Relaxed surfaces of YIrO5 (C2/c)

Miller indices refer to the conventional cell with roughly a = 9.0 Å, b = 6.5 Å, c = 7.5 Å, beta = 114.3°. A slab's termination, or an adsorbate's site, needn't be the most stable one. Unless it was free, the lattice is the bulk crystal's, which may come from another functional.

A (11-2) slab (8 Ir, 40 O and 8 Y atoms), relaxed in r2SCAN:
56
Lattice="5.5151 0 0 -0.9978 10.9987 0 0 0 27.4609" pbc="T T F"
O 1.014 1.192 7.544
O 3.665 9.956 7.798
O 0.518 4.67 8.13
O 3.81 6.919 8.478
O 3.492 4.352 8.629
Ir 0.128 0.14 8.697
O 4.179 1.311 8.726
O 0.559 9.93 8.767
Y 2.432 2.513 8.905
Ir 4.86 5.591 9.003
Y 2.161 8.533 9.125
O 0.682 6.883 9.585
O 0.895 1.059 10.124
O 3.616 9.978 10.187
O 4.825 5.247 10.807
O 2.699 2.87 10.99
O 2.032 8.386 11.302
O 2.464 5.32 11.935
Y 0.663 6.778 12.015
Ir 3.326 9.669 12.039
O 5.14 3.023 12.071
O 4.52 8.355 12.145
Ir 3.731 4.097 12.158
O 2.047 10.886 12.204
Y 1.415 1.549 12.316
O -0.919 10.906 12.833
O 4.732 5.313 13.314
O 2.803 3.074 13.432
O 3.059 9.367 14.029
O 1.129 7.128 14.147
O 1.266 1.535 14.627
Y 4.446 10.892 15.144
O 3.814 1.555 15.257
O 1.342 4.086 15.316
Ir 2.13 8.344 15.303
Ir 2.536 2.773 15.422
Y -0.317 5.663 15.446
O 0.722 9.418 15.39
O 3.398 7.121 15.526
O 3.83 4.056 16.158
O 3.162 9.572 16.471
O 1.037 7.194 16.653
O 0.449 0.383 17.337
O 2.246 2.463 17.274
O -0.336 5.558 17.876
Y 3.701 3.908 18.336
Ir 1.002 6.851 18.458
Y 3.429 9.928 18.556
O 2.68 0.132 18.735
O -0.213 2.511 18.694
Ir 1.216 1.302 18.764
O 2.37 8.089 18.832
O 2.051 5.522 18.983
O -0.172 7.772 19.331
O 2.197 2.486 19.663
O 0.33 0.25 19.917
